Relaxed structures: AlN/In0.0625Al0.9375N on Al0.375Ga0.625N(0001)

Each layer is strained to the substrate's lattice, and an alloy is one quasirandom cell.

Bulk In0.0625Al0.9375N, strained in its (0001) plane (In0.0625Al0.9375N), relaxed in r2SCAN+rVV10:
{"group": "P3m1", "cell": {"a": 6.304, "c": 10.003}, "sites": [["Al", "1a", 0, 0, 0.6223], ["Al", "1c", "2/3", "1/3", 0.3718], ["Al", "1c", "2/3", "1/3", 0.8728], ["Al", "3d", 0.0024, 0.5012, 0.1219], ["Al", "3d", 0.1685, 0.3371, 0.8685], ["Al", "3d", 0.1686, 0.3372, 0.3784], ["Al", "3d", 0.5009, 0.0018, 0.6235], ["In", "1a", 0, 0, 0.1243], ["N", "1a", 0, 0, 0.3367], ["N", "1a", 0, 0, 0.8146], ["N", "1c", "2/3", "1/3", 0.0652], ["N", "1c", "2/3", "1/3", 0.5624], ["N", "3d", 0.0012, 0.5006, 0.3144], ["N", "3d", 0.168, 0.336, 0.5677], ["N", "3d", 0.1799, 0.3598, 0.0567], ["N", "3d", 0.5014, 0.0028, 0.8122]]}

A superlattice of the two layers (46 Al, 2 In and 48 N atoms), relaxed in r2SCAN:
96
Lattice="6.304 0 0 -3.152 5.4594 0 0 0 29.7739" pbc="T T T"
N 3.152 3.64 0.621
N 1.591 0.901 0.655
N 4.713 0.901 0.655
N 0 3.657 0.655
Al 0 1.82 1.18
Al 3.152 1.823 1.217
Al -1.579 4.548 1.217
Al 1.579 4.548 1.217
N 0 1.82 3.087
N 3.152 1.824 3.108
N -1.58 4.547 3.108
N 1.58 4.547 3.108
Al 1.573 0.912 3.661
Al 4.731 0.912 3.661
Al 0 3.636 3.661
Al 3.152 3.64 3.676
N 1.575 0.91 5.558
N 4.729 0.91 5.558
N 0 3.638 5.558
N 3.152 3.64 5.568
Al 0 1.82 6.123
Al 3.152 1.818 6.123
Al -1.574 4.551 6.123
Al 1.574 4.551 6.123
N 0 1.82 8.019
N 3.152 1.817 8.018
N -1.574 4.551 8.018
N 1.574 4.551 8.018
Al 1.575 0.91 8.583
Al 4.729 0.91 8.583
Al 0 3.638 8.583
Al 3.152 3.64 8.572
N 1.574 0.911 10.48
N 4.73 0.911 10.48
N 0 3.637 10.48
N 3.152 3.64 10.462
Al 3.152 1.826 11.032
Al -1.582 4.546 11.032
Al 1.581 4.546 11.032
Al 0 1.82 11.054
N 3.152 1.831 12.923
N -1.586 4.544 12.923
N 1.586 4.544 12.923
N 0 1.82 12.964
Al 1.596 0.898 13.487
Al 4.708 0.898 13.487
Al 3.152 3.64 13.516
Al 0 3.663 13.487
N 1.703 0.837 15.367
N 4.601 0.837 15.367
N 3.152 3.64 15.446
N 0 3.786 15.367
In 0 1.82 16.033
Al 3.152 1.808 16.012
Al -1.565 4.556 16.012
Al 1.565 4.556 16.012
N 3.152 1.814 17.937
N -1.571 4.552 17.937
N 1.571 4.552 17.937
N 0 1.82 18.158
Al 3.152 3.64 18.506
Al 1.594 0.899 18.57
Al 4.71 0.899 18.57
Al 0 3.661 18.57
N 3.152 3.64 20.411
N 1.589 0.902 20.462
N 4.715 0.902 20.462
N 0 3.654 20.462
Al 0 1.82 21
Al 3.152 1.829 21.013
Al -1.584 4.545 21.013
Al 1.584 4.545 21.013
N 0 1.82 22.923
N 3.152 1.835 22.899
N -1.589 4.542 22.899
N 1.589 4.542 22.899
Al 1.594 0.9 23.456
Al 4.71 0.9 23.456
Al 3.152 3.64 23.498
Al 0 3.66 23.456
N 1.702 0.837 25.337
N 4.602 0.837 25.337
N 0 3.785 25.337
N 3.152 3.64 25.42
In 0 1.82 26.007
Al 3.152 1.808 25.982
Al -1.565 4.556 25.982
Al 1.565 4.556 25.982
N 3.152 1.815 27.906
N -1.572 4.552 27.906
N 1.572 4.552 27.906
N 0 1.82 28.132
Al 1.596 0.898 28.539
Al 4.708 0.898 28.539
Al 3.152 3.64 28.48
Al 0 3.663 28.539

A superlattice of the two layers (47 Al, 1 In and 48 N atoms), relaxed in r2SCAN:
96
Lattice="6.304 0 0 -3.152 5.4594 0 0 0 29.7739" pbc="T T T"
N 0 1.82 0.617
N 3.152 1.824 0.635
N -1.58 4.547 0.635
N 1.58 4.547 0.635
Al 1.573 0.911 1.195
Al 4.731 0.911 1.195
Al 0 3.637 1.195
Al 3.152 3.64 1.208
N 1.575 0.91 3.098
N 4.729 0.91 3.098
N 0 3.639 3.098
N 3.152 3.64 3.106
Al 0 1.82 3.668
Al 3.152 1.819 3.667
Al -1.575 4.55 3.667
Al 1.575 4.55 3.667
N 0 1.82 5.57
N 3.152 1.819 5.569
N -1.575 4.55 5.569
N 1.575 4.55 5.569
Al 1.576 0.91 6.137
Al 4.728 0.91 6.137
Al 0 3.64 6.137
Al 3.152 3.64 6.135
N 1.576 0.91 8.04
N 4.728 0.91 8.04
N 0 3.639 8.04
N 3.152 3.64 8.038
Al 0 1.82 8.607
Al 3.152 1.82 8.607
Al -1.576 4.549 8.607
Al 1.576 4.549 8.607
N 0 1.82 10.51
N 3.152 1.82 10.509
N -1.576 4.55 10.509
N 1.576 4.55 10.509
Al 1.576 0.91 11.077
Al 4.728 0.91 11.077
Al 0 3.639 11.077
Al 3.152 3.64 11.078
N 1.576 0.91 12.979
N 4.728 0.91 12.979
N 0 3.639 12.979
N 3.152 3.64 12.98
Al 0 1.82 13.546
Al 3.152 1.819 13.546
Al -1.575 4.55 13.546
Al 1.575 4.55 13.546
N 0 1.82 15.448
N 3.152 1.818 15.448
N -1.575 4.55 15.448
N 1.575 4.55 15.448
Al 1.575 0.911 16.017
Al 4.729 0.911 16.017
Al 0 3.638 16.017
Al 3.152 3.64 16.008
N 1.574 0.911 17.921
N 4.73 0.911 17.921
N 0 3.637 17.921
N 3.152 3.64 17.904
Al 0 1.82 18.499
Al 3.152 1.826 18.479
Al -1.581 4.547 18.479
Al 1.581 4.547 18.479
N 0 1.82 20.418
N 3.152 1.83 20.376
N -1.585 4.544 20.376
N 1.585 4.544 20.376
Al 1.596 0.898 20.946
Al 4.708 0.898 20.946
Al 0 3.663 20.946
Al 3.152 3.64 20.974
N 1.702 0.837 22.833
N 4.602 0.837 22.833
N 0 3.785 22.833
N 3.152 3.64 22.909
In 0 1.82 23.505
Al 3.152 1.808 23.481
Al -1.566 4.555 23.481
Al 1.566 4.555 23.481
N 3.152 1.815 25.412
N -1.572 4.552 25.412
N 1.572 4.552 25.412
N 0 1.82 25.636
Al 1.595 0.899 26.048
Al 4.709 0.899 26.048
Al 3.152 3.64 25.992
Al 0 3.662 26.048
N 1.591 0.901 27.945
N 4.713 0.901 27.945
N 3.152 3.64 27.91
N 0 3.657 27.945
Al 0 1.82 28.476
Al 3.152 1.823 28.511
Al -1.579 4.548 28.511
Al 1.579 4.548 28.511
